Relaxed point defects in MoSeS (P-3m1)

Each is one defect in a periodic cell, named by the atoms that it adds and removes. Nearby atoms may have rearranged, and its site needn't be the most stable one. Unless it was free, the lattice is the bulk crystal's, which may come from another functional.

One Mo vacancy (Mo17S18Se18, charge -4), relaxed in r2SCAN+rVV10:
53
Lattice="9.7245 0 0 4.8622 8.4216 0 0 0 12.8719" pbc="T T T"
S 9.748 2.046 1.526
S 3.249 1.872 1.581
S 6.546 1.871 1.584
S 4.891 4.745 1.619
S 11.382 4.747 1.572
S 8.139 4.761 1.569
S 9.746 7.516 1.612
S 6.486 7.503 1.713
S 13.05 7.54 1.758
Mo 4.897 2.825 3.091
Mo 8.173 2.907 3.052
Mo 11.346 2.88 3.064
Mo 6.565 5.617 3.134
Mo 9.753 5.636 3.121
Mo 12.955 5.619 3.137
Mo 8.12 8.414 3.108
Mo 11.369 8.405 3.103
Se 9.741 1.81 4.647
Se 6.559 1.888 4.747
Se 3.24 1.891 4.758
Se 4.895 4.695 4.791
Se 8.159 4.685 4.811
Se 11.36 4.683 4.82
Se 9.751 7.513 4.806
Se 6.542 7.458 4.874
Se 12.957 7.462 4.901
Se 1.589 0.916 8.046
Se 8.071 0.913 8.043
Se 8.069 6.527 8.043
Se 11.317 6.524 8.038
Se 4.83 0.917 8.057
Se 3.206 3.721 8.063
Se 6.459 3.72 8.063
Se 9.693 3.714 8.051
Se 4.829 6.526 8.05
Mo 8.069 8.386 9.748
Mo 11.315 8.388 9.748
Mo 14.556 8.406 9.746
Mo 4.836 2.789 9.758
Mo 8.079 2.781 9.759
Mo 11.31 2.787 9.758
Mo 6.464 5.596 9.757
Mo 9.692 5.594 9.768
Mo 12.925 5.596 9.754
S 1.589 0.905 11.275
S 4.829 0.907 11.267
S 8.067 0.901 11.275
S 3.209 3.72 11.279
S 6.455 3.721 11.279
S 9.692 3.717 11.284
S 4.829 6.528 11.272
S 8.071 6.532 11.29
S 11.315 6.53 11.29

S in place of one Mo atom (Mo17S19Se18, charge -1, atomic moments summing to 0.8 μB), relaxed in r2SCAN+rVV10:
54
Lattice="9.7245 0 0 4.8622 8.4216 0 0 0 12.8719" pbc="T T T"
S 3.302 1.905 1.548
S 9.73 2.021 1.494
S 8.187 4.737 1.526
S 11.394 4.725 1.549
S 6.603 7.429 1.501
S 9.787 7.506 1.542
S 6.543 1.882 1.573
S 4.901 4.718 1.572
S 13.008 7.506 1.667
S 0.741 0.432 2.943
Mo 4.915 2.832 3.068
Mo 8.138 2.901 3.054
Mo 11.377 2.878 3.065
Mo 3.258 5.628 3.091
Mo 6.574 5.596 3.056
Mo 9.784 5.652 3.089
Mo 8.188 8.414 3.068
Mo 11.368 8.419 3.09
Se 6.544 1.893 4.745
Se 4.911 4.71 4.748
Se 3.285 1.897 4.758
Se 9.722 1.945 4.76
Se 8.172 4.721 4.782
Se 11.395 4.71 4.787
Se 6.536 7.454 4.757
Se 9.78 7.512 4.794
Se 12.932 7.458 4.875
Se 1.549 0.895 8.1
Se 4.792 0.896 8.105
Se 8.033 0.895 8.101
Se 3.171 3.703 8.105
Se 6.415 3.702 8.108
Se 9.652 3.702 8.11
Se 4.791 6.509 8.1
Se 8.032 6.51 8.107
Se 11.27 6.507 8.104
Mo 4.795 2.77 9.796
Mo 8.036 2.766 9.801
Mo 11.278 2.768 9.794
Mo 6.412 5.577 9.798
Mo 9.658 5.577 9.804
Mo 12.895 5.579 9.793
Mo 8.035 8.385 9.794
Mo 11.278 8.38 9.793
Mo 14.517 8.382 9.792
S 1.549 0.894 11.313
S 4.793 0.893 11.313
S 8.032 0.887 11.317
S 3.171 3.703 11.314
S 6.411 3.702 11.318
S 9.658 3.7 11.317
S 4.787 6.51 11.316
S 8.03 6.512 11.313
S 11.28 6.511 11.322

Se in place of one Mo atom (Mo17S18Se19, charge +2), loosely relaxed in r2SCAN+rVV10:
54
Lattice="9.7245 0 0 4.8622 8.4216 0 0 0 12.8719" pbc="T T T"
S 9.652 2.044 1.406
S 8.141 4.715 1.411
S 11.327 4.68 1.449
S 6.585 7.359 1.407
S 9.716 7.483 1.447
S 3.254 1.886 1.455
S 6.497 1.861 1.484
S 4.859 4.698 1.474
S 12.908 7.454 1.516
Se 0.573 0.343 2.957
Mo 4.872 2.816 2.977
Mo 11.35 2.846 2.966
Mo 8.059 2.927 2.966
Mo 6.552 5.527 2.964
Mo 9.718 5.623 2.991
Mo 12.904 5.596 2.951
Mo 8.137 8.414 2.968
Mo 11.291 8.381 2.98
Se 3.245 1.883 4.673
Se 6.496 1.867 4.663
Se 9.658 2.006 4.709
Se 4.851 4.702 4.653
Se 8.136 4.709 4.733
Se 11.349 4.689 4.693
Se 6.548 7.376 4.71
Se 12.853 7.43 4.715
Se 9.711 7.492 4.705
Se 1.605 0.919 8.195
Se 4.848 0.92 8.198
Se 8.089 0.919 8.197
Se 3.228 3.726 8.199
Se 6.47 3.724 8.2
Se 9.71 3.728 8.203
Se 4.848 6.533 8.196
Se 8.092 6.534 8.201
Se 11.33 6.535 8.196
Mo 1.612 2.793 9.896
Mo 4.853 2.794 9.899
Mo 8.093 2.793 9.9
Mo 6.472 5.601 9.898
Mo 9.72 5.607 9.901
Mo 12.955 5.606 9.895
Mo 8.094 8.413 9.895
Mo 11.337 8.406 9.893
Mo 14.575 8.408 9.895
S 1.607 0.918 11.396
S 4.848 0.917 11.397
S 8.087 0.914 11.397
S 3.226 3.726 11.395
S 6.466 3.724 11.401
S 9.712 3.727 11.392
S 4.844 6.532 11.396
S 8.089 6.534 11.39
S 11.341 6.539 11.407

Mo in place of one Se atom (Mo19S18Se17, charge -2), loosely relaxed in r2SCAN+rVV10:
54
Lattice="9.7245 0 0 4.8622 8.4216 0 0 0 12.8719" pbc="T T T"
S 3.251 1.905 1.645
S 6.476 1.91 1.637
S 9.731 1.872 1.562
S 6.543 7.465 1.593
S 9.722 7.467 1.61
S 12.912 7.49 1.605
S 11.344 4.646 1.689
S 4.851 4.731 1.656
S 8.112 4.656 1.67
Mo 0.01 0.019 3.023
Mo 3.265 0.023 3.129
Mo 6.436 0.04 3.134
Mo 8.155 2.733 3.151
Mo 11.281 2.698 3.182
Mo 4.868 2.861 3.159
Mo 6.489 5.622 3.163
Mo 9.719 5.618 3.173
Mo 12.971 5.65 3.176
Se 3.224 1.875 4.849
Se 8.148 4.61 4.848
Se 9.719 7.501 4.838
Se 6.445 7.669 4.842
Se 6.527 1.89 4.851
Se 11.313 4.62 4.854
Se 4.871 4.733 4.874
Se 12.984 7.711 4.866
Mo 9.747 1.359 5.248
Se 1.548 0.948 7.984
Se 8.161 0.948 8.001
Se 9.72 3.708 8.031
Se 11.34 6.539 8.048
Se 4.854 0.923 8.052
Se 3.246 3.734 8.074
Se 6.468 3.732 8.072
Se 4.866 6.534 8.066
Se 8.094 6.542 8.051
Mo 1.616 2.782 9.747
Mo 8.109 2.8 9.747
Mo 9.724 5.599 9.739
Mo 8.095 8.413 9.749
Mo 11.354 8.416 9.729
Mo 4.865 2.779 9.759
Mo 6.487 5.609 9.76
Mo 12.965 5.621 9.757
Mo 4.878 8.401 9.756
S 1.621 0.921 11.274
S 4.868 0.905 11.269
S 8.109 0.919 11.258
S 3.237 3.728 11.271
S 6.484 3.725 11.278
S 9.73 3.733 11.262
S 4.863 6.531 11.285
S 8.117 6.541 11.264
S 11.332 6.549 11.259
